Relaxed point defects in GeS (Pnma)

Each is one defect in a periodic cell, named by the atoms that it adds and removes. Nearby atoms may have rearranged, and its site needn't be the most stable one. Unless it was free, the lattice is the bulk crystal's, which may come from another functional.

One S vacancy (Ge24S23, charge +2), loosely relaxed in r2SCAN+rVV10:
47
Lattice="0 -3.6045 -8.8481 0 -10.8135 0 -10.5729 0 -4.4241" pbc="T T T"
S -8.948 -8.109 -11.171
S -8.914 -11.715 -11.119
S -8.927 -4.485 -11.141
Ge -6.599 -11.701 -10.464
Ge -6.581 -8.057 -10.512
Ge -6.621 -4.471 -10.451
Ge -1.262 -8.106 -9.366
Ge -1.267 -11.487 -9.014
Ge -1.342 -4.72 -9.005
S -6.901 -9.877 -8.914
S -3.659 -8.122 -8.876
S -6.957 -6.281 -8.906
S -6.976 -2.681 -8.88
S -3.647 -11.808 -8.844
S -3.701 -4.472 -8.838
Ge -9.22 -9.891 -8.262
Ge -9.296 -6.323 -8.235
Ge -9.311 -2.678 -8.236
Ge -4.109 -9.941 -7.348
Ge -4.043 -6.346 -7.281
Ge -4.033 -2.723 -7.166
S -1.68 -10.013 -6.753
S -1.58 -6.218 -6.754
S -8.917 -11.668 -6.67
S -8.888 -8.12 -6.66
S -8.949 -4.506 -6.677
S -1.661 -2.686 -6.513
Ge -6.562 -11.755 -6.137
Ge -6.543 -8.014 -6.116
Ge -6.6 -4.478 -6.077
Ge -1.169 -8.139 -5.221
Ge -1.357 -11.68 -4.971
Ge -1.221 -4.491 -4.993
S -6.775 -9.885 -4.526
S -3.525 -8.139 -4.451
S -6.919 -6.284 -4.481
S -6.928 -2.682 -4.499
S -3.695 -11.787 -4.392
S -3.513 -4.565 -4.266
Ge -9.195 -9.9 -3.858
Ge -9.221 -6.333 -3.884
Ge -9.238 -2.688 -3.892
Ge -4.606 -9.919 -3.16
Ge -3.867 -6.415 -2.755
Ge -3.934 -2.739 -2.712
S -1.534 -6.389 -2.008
S -1.583 -2.63 -2

One S vacancy (Ge24S23, charge -2), loosely relaxed in r2SCAN+rVV10:
47
Lattice="0 -3.6045 -8.8481 0 -10.8135 0 -10.5729 0 -4.4241" pbc="T T T"
Ge -9.46 -13.534 -12.703
Ge -9.341 -9.952 -12.715
Ge -9.388 -6.291 -12.703
S -8.904 -11.718 -11.133
S -8.94 -8.124 -11.149
S -8.957 -4.517 -11.118
Ge -6.487 -11.738 -10.578
Ge -6.571 -8.082 -10.584
Ge -6.529 -4.454 -10.557
Ge -1.641 -4.331 -9.532
Ge -1.404 -8.101 -9.373
S -6.854 -9.917 -9.007
S -6.893 -6.288 -8.978
S -6.889 -2.674 -8.939
S -3.497 -11.792 -8.8
S -3.666 -8.143 -8.61
S -3.735 -4.617 -8.503
Ge -9.192 -9.896 -8.414
Ge -9.223 -6.303 -8.393
Ge -9.24 -2.704 -8.383
Ge -3.819 -10.028 -7.123
Ge -3.881 -2.701 -7.117
S -8.965 -11.695 -6.806
S -8.878 -8.099 -6.81
Ge -3.95 -6.418 -6.822
S -8.932 -4.506 -6.783
S -1.529 -2.685 -6.559
S -1.517 -9.895 -6.494
S -1.574 -6.32 -6.449
Ge -6.655 -11.652 -6.086
Ge -6.611 -4.47 -6.087
Ge -6.559 -8.113 -6.033
Ge -1.2 -11.714 -4.928
Ge -1.337 -4.484 -4.905
Ge -1.463 -8.146 -4.773
S -7.06 -9.901 -4.489
S -3.782 -8.067 -4.522
S -6.982 -6.287 -4.503
S -3.715 -4.445 -4.477
S -7.027 -2.662 -4.535
S -3.447 -11.581 -4.228
Ge -4.08 -6.335 -2.935
Ge -3.973 -2.618 -2.836
Ge -3.313 -10.041 -2.18
S -1.767 -6.203 -2.219
S -1.727 -2.704 -2.066
Ge -1.42 -8.38 -1.212

One S vacancy (Ge24S23, charge +1, atomic moments summing to 0.5 μB), relaxed in r2SCAN+rVV10:
47
Lattice="0 -3.6045 -8.8481 0 -10.8135 0 -10.5729 0 -4.4241" pbc="T T T"
Ge -9.193 -13.51 -12.673
Ge -9.291 -9.94 -12.723
Ge -9.32 -6.282 -12.725
S -8.957 -8.106 -11.164
S -8.909 -11.714 -11.106
S -8.928 -4.489 -11.117
Ge -6.592 -11.693 -10.462
Ge -6.601 -8.068 -10.539
Ge -6.617 -4.489 -10.441
S -6.888 -9.883 -8.927
S -6.933 -6.296 -8.907
S -6.942 -2.68 -8.882
S -3.602 -11.794 -8.823
S -3.58 -8.126 -8.83
S -3.647 -4.504 -8.788
Ge -9.213 -9.898 -8.281
Ge -9.277 -6.331 -8.258
Ge -9.294 -2.683 -8.263
Ge -3.938 -9.941 -7.263
Ge -3.912 -6.347 -7.22
Ge -3.979 -2.724 -7.173
S -8.884 -11.672 -6.688
S -8.856 -8.127 -6.678
S -8.94 -4.505 -6.701
S -1.62 -9.942 -6.601
S -1.554 -6.307 -6.56
S -1.63 -2.697 -6.504
Ge -6.542 -11.748 -6.102
Ge -6.509 -8.001 -6.084
Ge -6.598 -4.476 -6.062
Ge -1.314 -8.157 -4.979
Ge -1.359 -11.676 -4.938
Ge -1.255 -4.513 -4.937
S -6.784 -9.883 -4.48
S -6.948 -6.273 -4.469
S -6.963 -2.685 -4.497
S -3.711 -11.758 -4.393
S -3.689 -8.123 -4.391
S -3.581 -4.541 -4.307
Ge -4.633 -9.938 -3.082
Ge -3.924 -6.357 -2.743
Ge -3.946 -2.722 -2.744
S -1.587 -6.413 -2.093
S -1.607 -2.604 -2.096
Ge -1.315 -8.299 -0.598
Ge -1.243 -4.493 -0.571
Ge -1.373 -0.707 -0.592

One S vacancy (Ge24S23, charge -1, atomic moments summing to 0.5 μB), relaxed in r2SCAN+rVV10:
47
Lattice="0 -3.6045 -8.8481 0 -10.8135 0 -10.5729 0 -4.4241" pbc="T T T"
Ge -9.33 -13.532 -12.715
Ge -9.322 -9.948 -12.724
Ge -9.352 -6.291 -12.703
S -8.955 -8.121 -11.157
S -8.91 -11.722 -11.135
S -8.946 -4.52 -11.108
Ge -6.517 -11.726 -10.567
Ge -6.59 -8.078 -10.569
Ge -6.555 -4.473 -10.544
Ge -1.345 -8.117 -9.387
S -6.865 -9.909 -8.99
S -6.909 -6.295 -8.952
S -6.897 -2.677 -8.943
S -3.52 -11.792 -8.802
S -3.639 -8.142 -8.701
S -3.707 -4.583 -8.626
Ge -9.186 -9.893 -8.367
Ge -9.235 -2.7 -8.361
Ge -9.226 -6.323 -8.339
Ge -3.868 -9.996 -7.165
Ge -3.923 -2.698 -7.14
Ge -3.962 -6.385 -7.03
S -8.936 -11.696 -6.777
S -8.848 -8.115 -6.758
S -8.928 -4.502 -6.762
S -1.575 -9.887 -6.502
S -1.609 -6.335 -6.47
S -1.582 -2.688 -6.539
Ge -6.616 -11.674 -6.077
Ge -6.606 -4.475 -6.082
Ge -6.524 -8.104 -6.01
Ge -1.261 -11.702 -4.92
Ge -1.34 -4.491 -4.912
Ge -1.433 -8.132 -4.804
S -6.969 -9.914 -4.462
S -6.966 -6.278 -4.488
S -7 -2.674 -4.522
S -3.705 -4.464 -4.436
S -3.758 -8.133 -4.31
S -3.53 -11.597 -4.239
Ge -4.033 -6.267 -2.819
Ge -3.999 -2.648 -2.812
Ge -3.582 -9.827 -2.421
S -1.705 -6.255 -2.182
S -1.7 -2.7 -2.089
Ge -1.457 -8.5 -1.18
Ge -1.552 -0.746 -0.706

One Ge vacancy (Ge23S24, charge -2), loosely relaxed in r2SCAN+rVV10:
47
Lattice="0 -3.6045 -8.8481 0 -10.8135 0 -10.5729 0 -4.4241" pbc="T T T"
Ge -9.265 -9.975 -12.584
Ge -9.291 -6.237 -12.595
S -8.892 -8.097 -11.065
S -9.018 -4.52 -11.065
S -8.987 -11.674 -11.032
Ge -6.716 -11.67 -10.562
Ge -6.73 -4.478 -10.608
Ge -6.55 -8.08 -10.463
S -6.912 -2.693 -8.971
S -6.855 -9.874 -8.864
S -6.835 -6.264 -8.907
S -3.622 -11.739 -8.763
S -3.629 -8.136 -8.77
S -3.594 -4.534 -8.793
Ge -9.202 -9.902 -8.353
Ge -9.178 -6.313 -8.375
Ge -9.213 -2.684 -8.359
Ge -4.017 -9.949 -7.193
Ge -4.008 -6.331 -7.207
Ge -3.983 -2.743 -7.189
S -8.907 -11.714 -6.774
S -8.938 -4.503 -6.754
S -8.933 -8.094 -6.733
S -1.636 -6.324 -6.562
S -1.624 -2.705 -6.575
S -1.654 -9.904 -6.545
Ge -6.571 -11.627 -6.034
Ge -6.602 -8.149 -6.039
Ge -6.651 -4.477 -6.028
Ge -1.262 -11.722 -4.999
Ge -1.305 -8.107 -4.951
Ge -1.215 -4.501 -5.015
S -7.047 -9.898 -4.558
S -6.959 -6.29 -4.458
S -6.975 -2.663 -4.471
S -3.637 -11.767 -4.393
S -3.656 -8.117 -4.381
S -3.589 -4.533 -4.349
Ge -4.081 -9.957 -2.838
Ge -3.995 -6.33 -2.777
Ge -3.973 -2.738 -2.78
S -1.703 -9.914 -2.172
S -1.644 -6.328 -2.114
S -1.618 -2.698 -2.122
Ge -1.271 -8.144 -0.56
Ge -1.256 -0.868 -0.575
Ge -1.267 -4.509 -0.54

One Ge vacancy (Ge23S24, charge -1, atomic moments summing to 0.7 μB), relaxed in r2SCAN+rVV10:
47
Lattice="0 -3.6045 -8.8481 0 -10.8135 0 -10.5729 0 -4.4241" pbc="T T T"
Ge -9.294 -9.991 -12.596
Ge -9.31 -6.241 -12.599
S -8.954 -11.699 -11.07
S -8.881 -8.107 -11.086
S -8.982 -4.523 -11.084
Ge -6.686 -11.673 -10.588
Ge -6.695 -4.477 -10.623
Ge -6.543 -8.068 -10.494
Ge -1.256 -8.115 -9.359
S -6.903 -2.687 -8.99
S -6.852 -9.87 -8.907
S -6.827 -6.26 -8.925
S -3.596 -11.745 -8.763
S -3.631 -8.141 -8.769
S -3.598 -4.537 -8.762
Ge -9.158 -6.287 -8.453
Ge -9.179 -9.907 -8.431
Ge -9.201 -2.69 -8.417
Ge -4.02 -9.957 -7.206
Ge -4.016 -6.347 -7.201
Ge -3.986 -2.736 -7.182
S -8.893 -11.71 -6.846
S -8.902 -8.087 -6.834
S -8.918 -4.501 -6.817
S -1.683 -9.902 -6.515
S -1.673 -6.31 -6.518
S -1.652 -2.698 -6.54
Ge -6.636 -4.486 -6.066
Ge -6.611 -11.621 -6.006
Ge -6.626 -8.17 -6.006
Ge -1.298 -11.714 -4.958
Ge -1.282 -4.488 -4.959
Ge -1.32 -8.101 -4.926
S -7.19 -9.909 -4.555
S -6.984 -6.298 -4.498
S -6.994 -2.674 -4.511
S -3.644 -11.742 -4.34
S -3.653 -8.129 -4.329
S -3.618 -4.523 -4.311
Ge -4.005 -9.946 -2.746
Ge -3.98 -6.337 -2.732
Ge -3.969 -2.72 -2.736
S -1.649 -9.922 -2.143
S -1.627 -6.317 -2.098
S -1.615 -2.701 -2.096
Ge -1.235 -8.137 -0.539
Ge -1.239 -0.882 -0.535

One interstitial S atom (Ge24S25, charge -2), loosely relaxed in r2SCAN+rVV10:
49
Lattice="0 -3.6045 -8.8481 0 -10.8135 0 -10.5729 0 -4.4241" pbc="T T T"
S -8.986 -11.757 -11.285
S -9.09 -4.496 -11.213
S -9.106 -8.094 -11.13
Ge -6.73 -7.907 -10.849
Ge -6.663 -11.717 -10.687
Ge -6.796 -4.379 -10.487
S -6.519 -9.747 -9.397
Ge -1.46 -4.51 -9.365
S -6.994 -6.261 -8.989
S -9.906 -10.097 -8.919
S -7.111 -2.543 -8.908
S -3.689 -11.729 -8.813
S -3.615 -8.151 -8.758
S -3.805 -4.557 -8.823
Ge -9.241 -6.344 -8.208
Ge -9.426 -2.573 -8.105
Ge -8.168 -9.948 -7.658
Ge -4.035 -9.949 -7.209
Ge -3.998 -6.356 -7.194
Ge -4.072 -2.737 -7.239
S -8.896 -4.499 -6.677
S -1.69 -6.31 -6.626
S -1.747 -2.744 -6.642
S -1.721 -9.983 -6.506
S -8.788 -7.931 -6.477
S -9.181 -1.133 -6.24
Ge -6.763 -11.622 -6.133
Ge -6.538 -4.428 -5.971
Ge -6.436 -8.019 -5.849
Ge -1.337 -4.528 -5.081
Ge -1.418 -11.794 -4.881
Ge -1.17 -8.207 -4.932
S -3.839 -11.747 -4.355
S -6.915 -9.938 -4.415
S -3.696 -8.167 -4.355
S -3.671 -4.549 -4.409
S -6.876 -2.699 -4.378
S -6.859 -6.189 -4.29
Ge -9.294 -9.914 -4.001
Ge -9.278 -2.729 -4.016
Ge -9.269 -6.278 -3.925
Ge -4.15 -9.931 -2.761
Ge -3.991 -6.364 -2.799
Ge -4.129 -2.774 -2.821
S -1.641 -6.327 -2.164
S -1.791 -9.935 -2.107
S -1.769 -2.722 -2.115
Ge -1.361 -8.139 -0.569
Ge -1.302 -4.511 -0.567

One interstitial S atom (Ge24S25, charge -1, atomic moments summing to 0.6 μB), loosely relaxed in r2SCAN+rVV10:
49
Lattice="0 -3.6045 -8.8481 0 -10.8135 0 -10.5729 0 -4.4241" pbc="T T T"
S -8.97 -11.76 -11.279
S -9.073 -4.524 -11.259
S -9.079 -8.08 -11.204
Ge -6.726 -7.961 -10.754
Ge -6.661 -11.748 -10.648
Ge -6.777 -4.42 -10.533
Ge -1.391 -11.729 -9.38
Ge -1.333 -8.103 -9.39
Ge -1.455 -4.5 -9.36
S -6.6 -9.798 -9.236
S -9.974 -9.906 -9.061
S -6.998 -6.28 -8.995
S -7.095 -2.613 -8.935
S -3.725 -11.726 -8.814
S -3.659 -8.134 -8.776
S -3.805 -4.537 -8.844
Ge -9.245 -6.41 -8.228
Ge -9.398 -2.669 -8.138
Ge -8.367 -9.989 -7.678
Ge -4.089 -9.931 -7.223
Ge -4.032 -6.327 -7.227
Ge -4.077 -2.735 -7.242
S -8.892 -4.547 -6.694
S -1.731 -6.282 -6.643
S -1.761 -2.713 -6.632
S -1.797 -9.918 -6.495
S -8.681 -7.993 -6.494
S -9.067 -1.127 -6.292
Ge -6.602 -11.711 -6.031
Ge -6.508 -4.491 -6.019
Ge -6.286 -8.038 -5.819
Ge -1.353 -4.499 -5.084
Ge -1.413 -11.722 -4.891
Ge -1.357 -8.095 -4.917
S -6.876 -9.953 -4.403
S -3.671 -4.538 -4.386
S -6.798 -2.724 -4.413
S -3.832 -11.721 -4.334
S -3.805 -8.124 -4.296
S -6.836 -6.205 -4.315
Ge -9.191 -2.724 -4.073
Ge -9.265 -9.912 -4.018
Ge -9.245 -6.306 -3.959
Ge -4.103 -2.758 -2.805
Ge -4.127 -9.94 -2.702
Ge -4.024 -6.304 -2.74
S -1.764 -9.921 -2.098
S -1.674 -6.314 -2.13
S -1.743 -2.707 -2.113

One interstitial Ge atom (Ge25S24, charge +4), loosely relaxed in r2SCAN+rVV10:
49
Lattice="0 -3.6045 -8.8481 0 -10.8135 0 -10.5729 0 -4.4241" pbc="T T T"
Ge -9.463 -13.613 -12.684
S -9.02 -11.71 -11.174
S -8.943 -8.089 -11.197
S -8.967 -4.513 -11.09
Ge -6.525 -8.061 -10.366
Ge -6.696 -4.499 -10.37
Ge -6.651 -11.631 -10.303
S -3.653 -11.819 -8.943
S -3.645 -8.17 -8.86
S -6.897 -9.824 -8.752
S -6.897 -6.284 -8.791
S -3.661 -4.553 -8.812
S -6.963 -2.668 -8.813
Ge -9.226 -6.252 -8.195
Ge -9.266 -2.734 -8.164
Ge -9.317 -9.888 -8.134
Ge -4.218 -10.017 -7.451
Ge -3.883 -6.399 -7.19
Ge -3.895 -2.722 -7.229
S -1.465 -6.245 -6.655
S -8.943 -11.722 -6.63
S -8.983 -8.026 -6.607
S -8.914 -4.499 -6.615
S -1.498 -2.764 -6.611
S -1.621 -9.938 -6.277
Ge -6.594 -11.76 -6.105
Ge -6.619 -7.996 -6.122
Ge -6.494 -4.472 -5.985
Ge -0.381 -11.93 -5.29
Ge -0.328 -7.871 -5.343
Ge -1.253 -4.51 -4.963
S -7.061 -9.877 -4.568
S -6.919 -6.29 -4.425
S -3.615 -4.503 -4.358
S -6.898 -2.666 -4.444
S -3.965 -8.189 -4.323
S -3.975 -11.63 -4.198
Ge -2.549 -9.898 -4.203
Ge -9.283 -6.3 -4.016
Ge -9.252 -2.632 -3.945
Ge -5.278 -9.912 -2.974
Ge -3.961 -6.258 -2.722
Ge -3.945 -2.795 -2.649
S -1.308 -9.934 -2.328
S -1.613 -6.32 -2.248
S -1.57 -2.717 -2.163
Ge -1.33 -8.066 -0.683
Ge -1.275 -4.552 -0.595
Ge -1.33 -0.972 -0.556

One interstitial Ge atom (Ge25S24, charge +2), loosely relaxed in r2SCAN+rVV10:
49
Lattice="0 -3.6045 -8.8481 0 -10.8135 0 -10.5729 0 -4.4241" pbc="T T T"
S -8.925 -11.72 -11.24
S -8.905 -8.108 -11.233
S -8.897 -4.5 -11.136
Ge -6.47 -8.038 -10.37
Ge -6.606 -4.503 -10.39
Ge -6.494 -11.649 -10.329
Ge -1.471 -11.687 -9.3
Ge -1.467 -4.592 -9.241
S -6.952 -2.672 -8.859
S -6.857 -9.834 -8.784
S -3.687 -8.124 -8.759
S -6.988 -6.294 -8.811
S -3.782 -11.689 -8.655
S -3.783 -4.64 -8.558
Ge -9.175 -9.909 -8.272
Ge -9.309 -2.691 -8.281
Ge -9.341 -6.302 -8.25
Ge -3.926 -9.883 -7.123
Ge -3.904 -6.457 -7.001
Ge -3.977 -2.731 -7.033
S -1.396 -9.912 -6.884
S -8.968 -11.696 -6.705
S -9.037 -8.107 -6.685
S -1.462 -6.259 -6.65
S -8.987 -4.473 -6.713
S -1.553 -2.762 -6.651
Ge -6.638 -8.011 -6.155
Ge -6.595 -11.723 -6.12
Ge -6.6 -4.471 -6.077
Ge -0.501 -11.735 -5.506
Ge -0.465 -8.065 -5.493
Ge -1.219 -4.494 -4.989
S -6.97 -9.876 -4.562
S -6.925 -6.279 -4.488
S -6.923 -2.676 -4.503
S -3.571 -4.543 -4.437
S -3.765 -11.613 -4.317
S -3.709 -8.238 -4.312
Ge -1.942 -9.888 -3.962
Ge -9.284 -6.309 -4.029
Ge -9.265 -2.647 -3.954
Ge -9.329 -9.992 -3.907
Ge -4.919 -9.951 -3.026
Ge -3.984 -6.338 -2.825
Ge -3.989 -2.721 -2.831
S -1.706 -6.358 -2.128
S -1.701 -2.661 -2.146
S -2.325 -9.971 -1.699
Ge -1.362 -4.505 -0.587

One interstitial Ge atom (Ge25S24, charge +3, atomic moments summing to 0.7 μB), loosely relaxed in r2SCAN+rVV10:
49
Lattice="0 -3.6045 -8.8481 0 -10.8135 0 -10.5729 0 -4.4241" pbc="T T T"
S -8.905 -11.74 -11.257
S -8.879 -8.135 -11.254
S -8.866 -4.522 -11.161
Ge -6.432 -8.033 -10.363
Ge -6.587 -4.49 -10.379
Ge -6.46 -11.668 -10.315
Ge -1.397 -8.11 -9.423
Ge -1.522 -11.695 -9.289
Ge -1.528 -4.576 -9.209
S -6.978 -2.674 -8.851
S -6.846 -9.846 -8.791
S -6.988 -6.291 -8.812
S -3.706 -8.106 -8.723
S -3.811 -11.681 -8.613
S -3.807 -4.62 -8.501
Ge -9.162 -9.901 -8.277
Ge -9.33 -2.698 -8.252
Ge -9.345 -6.303 -8.249
Ge -3.935 -9.862 -7.088
Ge -3.906 -6.448 -6.951
Ge -3.974 -2.708 -6.968
S -1.384 -9.921 -6.905
S -8.984 -11.689 -6.706
S -9.03 -8.108 -6.686
S -1.45 -6.245 -6.695
S -8.994 -4.492 -6.701
S -1.517 -2.739 -6.659
Ge -6.608 -11.733 -6.156
Ge -6.626 -8.014 -6.197
Ge -6.59 -4.476 -6.104
Ge -0.459 -11.728 -5.517
Ge -0.446 -8.087 -5.547
Ge -1.186 -4.495 -5.008
S -6.97 -9.884 -4.608
S -6.902 -6.295 -4.516
S -6.916 -2.683 -4.527
S -3.552 -4.522 -4.436
S -3.715 -11.583 -4.336
S -3.7 -8.252 -4.292
Ge -9.245 -6.335 -4.056
Ge -9.234 -2.676 -3.968
Ge -9.32 -10.007 -3.912
Ge -1.939 -9.879 -3.911
Ge -4.966 -9.962 -3.078
Ge -4.01 -2.699 -2.853
Ge -4.003 -6.326 -2.834
S -1.732 -6.364 -2.1
S -1.741 -2.629 -2.104
S -2.421 -9.967 -1.674

S in place of one Ge atom (Ge23S25, charge +2), loosely relaxed in r2SCAN+rVV10:
48
Lattice="0 -3.6045 -8.8481 0 -10.8135 0 -10.5729 0 -4.4241" pbc="T T T"
S -8.805 -13.524 -12.477
S -8.984 -8.076 -11.281
S -8.801 -11.882 -11.232
S -8.767 -4.345 -11.202
Ge -6.664 -8.069 -10.545
Ge -6.366 -11.705 -10.319
Ge -6.273 -4.456 -10.234
Ge -1.344 -11.743 -9.375
Ge -1.357 -8.106 -9.401
Ge -1.401 -4.517 -9.367
S -7.076 -9.873 -8.965
S -7.043 -6.311 -8.896
S -3.698 -11.729 -8.775
S -3.664 -8.15 -8.8
S -3.762 -4.542 -8.767
S -6.902 -2.655 -8.736
Ge -9.416 -9.938 -8.27
Ge -9.442 -6.291 -8.223
Ge -9.307 -2.694 -8.216
Ge -3.959 -9.924 -7.178
Ge -4.011 -6.388 -7.185
Ge -4.017 -2.713 -7.162
S -8.959 -11.682 -6.653
S -9.061 -8.135 -6.668
S -1.607 -9.94 -6.597
S -1.667 -6.304 -6.6
S -8.985 -4.493 -6.608
S -1.675 -2.717 -6.605
Ge -6.585 -11.727 -6.171
Ge -6.69 -8.012 -6.217
Ge -6.567 -4.484 -6.108
Ge -1.326 -11.746 -5.005
Ge -1.282 -8.115 -5.04
Ge -1.353 -4.501 -5.017
S -6.831 -9.859 -4.514
S -6.926 -6.309 -4.538
S -6.88 -2.662 -4.54
S -3.647 -11.733 -4.38
S -3.606 -8.147 -4.381
S -3.668 -4.542 -4.366
Ge -9.271 -6.245 -4.07
Ge -9.237 -2.699 -4.077
Ge -3.963 -9.939 -2.815
Ge -3.964 -6.358 -2.79
Ge -4.006 -2.733 -2.801
S -1.677 -9.939 -2.126
S -1.64 -6.33 -2.123
S -1.687 -2.697 -2.125

S in place of one Ge atom (Ge23S25, charge +1, atomic moments summing to 0.7 μB), loosely relaxed in r2SCAN+rVV10:
48
Lattice="0 -3.6045 -8.8481 0 -10.8135 0 -10.5729 0 -4.4241" pbc="T T T"
S -9.3 -13.508 -12.35
S -9.037 -8.089 -11.317
S -9.005 -4.341 -11.154
S -9.024 -11.873 -11.144
Ge -6.709 -8.078 -10.661
Ge -6.614 -11.731 -10.517
Ge -6.578 -4.425 -10.509
Ge -1.386 -4.463 -9.418
S -7.067 -9.898 -9.07
S -7.021 -6.268 -9.063
S -6.921 -2.682 -8.893
S -3.666 -11.738 -8.769
S -3.632 -8.137 -8.798
S -3.705 -4.528 -8.807
Ge -9.346 -9.936 -8.187
Ge -9.321 -6.325 -8.187
Ge -9.231 -2.665 -8.138
Ge -3.956 -9.933 -7.208
Ge -3.964 -6.341 -7.204
Ge -4.058 -2.732 -7.21
S -8.864 -8.14 -6.667
S -8.772 -11.665 -6.619
S -1.627 -9.943 -6.567
S -1.617 -6.283 -6.591
S -8.832 -4.51 -6.593
S -1.734 -2.719 -6.544
Ge -6.444 -8.095 -6.055
Ge -6.347 -11.656 -6.026
Ge -6.444 -4.504 -5.932
Ge -1.344 -11.747 -4.964
Ge -1.251 -8.106 -5.026
Ge -1.347 -4.494 -4.972
S -6.568 -9.868 -4.501
S -3.677 -11.773 -4.396
S -3.592 -8.095 -4.439
S -6.911 -6.35 -4.39
S -6.865 -2.651 -4.413
S -3.681 -4.554 -4.33
Ge -9.291 -6.284 -4.084
Ge -9.262 -2.689 -4.111
Ge -4.153 -9.919 -2.951
Ge -3.957 -6.378 -2.768
Ge -3.999 -2.737 -2.749
S -1.756 -9.921 -2.172
S -1.623 -6.325 -2.125
S -1.657 -2.702 -2.129
Ge -1.343 -8.171 -0.571
Ge -1.324 -4.5 -0.558

Ge in place of one S atom (Ge25S23, charge -2), loosely relaxed in r2SCAN+rVV10:
48
Lattice="0 -3.6045 -8.8481 0 -10.8135 0 -10.5729 0 -4.4241" pbc="T T T"
Ge -9.298 -13.508 -12.732
S -8.909 -11.697 -11.195
S -8.849 -8.107 -11.15
S -8.897 -4.517 -11.175
Ge -6.55 -11.619 -10.488
Ge -6.548 -4.465 -10.523
Ge -6.51 -8.15 -10.438
S -6.93 -9.895 -8.935
S -6.88 -6.288 -8.902
S -6.907 -2.66 -8.939
S -3.54 -11.738 -8.731
S -3.625 -8.13 -8.715
S -3.547 -4.557 -8.729
Ge -9.214 -6.321 -8.319
Ge -9.239 -2.704 -8.315
Ge -9.95 -9.919 -7.998
Ge -3.982 -9.969 -7.169
Ge -3.86 -2.748 -7.18
Ge -3.951 -6.322 -7.126
S -8.99 -11.79 -6.675
S -8.981 -8.028 -6.663
S -8.882 -4.502 -6.749
S -1.632 -9.892 -6.471
S -1.535 -2.737 -6.537
S -1.641 -6.327 -6.448
Ge -6.621 -11.656 -6.164
Ge -6.619 -8.111 -6.15
Ge -6.517 -4.473 -6.106
Ge -1.315 -11.696 -4.929
Ge -1.404 -8.138 -4.853
Ge -1.309 -4.522 -4.898
S -6.968 -9.899 -4.553
S -6.85 -6.291 -4.539
S -6.854 -2.66 -4.541
S -3.653 -11.769 -4.441
S -3.746 -8.13 -4.413
S -3.692 -4.512 -4.388
Ge -9.234 -6.289 -3.919
Ge -9.214 -2.735 -3.913
Ge -3.907 -9.98 -2.821
Ge -4.086 -6.337 -2.815
Ge -4.025 -2.714 -2.815
Ge -1.508 -9.904 -2.186
S -1.72 -6.268 -2.175
S -1.673 -2.75 -2.166
Ge -1.227 -8.035 -0.588
Ge -1.324 -4.517 -0.61
Ge -1.229 -0.961 -0.582

Ge in place of one S atom (Ge25S23, charge -1, atomic moments summing to 0.7 μB), loosely relaxed in r2SCAN+rVV10:
48
Lattice="0 -3.6045 -8.8481 0 -10.8135 0 -10.5729 0 -4.4241" pbc="T T T"
S -8.878 -11.719 -11.18
S -8.859 -8.117 -11.158
S -8.858 -4.518 -11.177
Ge -6.535 -11.634 -10.464
Ge -6.518 -8.153 -10.455
Ge -6.536 -4.454 -10.497
S -6.916 -9.896 -8.928
S -6.873 -6.289 -8.922
S -6.901 -2.663 -8.909
S -3.546 -11.739 -8.722
S -3.63 -8.13 -8.716
S -3.57 -4.557 -8.712
Ge -9.221 -6.315 -8.344
Ge -9.246 -2.705 -8.319
Ge -9.875 -9.925 -8.059
Ge -3.992 -9.958 -7.161
Ge -3.882 -2.747 -7.155
Ge -3.97 -6.336 -7.116
S -8.905 -4.513 -6.75
S -8.991 -11.776 -6.688
S -8.982 -8.05 -6.701
S -1.629 -9.898 -6.487
S -1.637 -6.315 -6.474
S -1.554 -2.724 -6.535
Ge -6.621 -11.661 -6.178
Ge -6.63 -8.11 -6.162
Ge -6.551 -4.486 -6.121
Ge -1.292 -11.704 -4.942
Ge -1.35 -8.12 -4.901
Ge -1.303 -4.515 -4.903
S -6.952 -9.901 -4.569
S -6.904 -6.302 -4.553
S -6.86 -2.667 -4.56
S -3.65 -11.737 -4.398
S -3.715 -8.124 -4.391
S -3.68 -4.513 -4.382
Ge -9.265 -9.911 -3.889
Ge -9.253 -6.314 -3.89
Ge -9.202 -2.733 -3.912
Ge -3.927 -9.935 -2.8
Ge -4.081 -6.327 -2.807
Ge -4.051 -2.713 -2.812
Ge -1.457 -9.919 -2.182
S -1.706 -6.258 -2.138
S -1.688 -2.747 -2.135
Ge -1.285 -8.031 -0.614
Ge -1.324 -4.499 -0.565
Ge -1.288 -0.975 -0.589
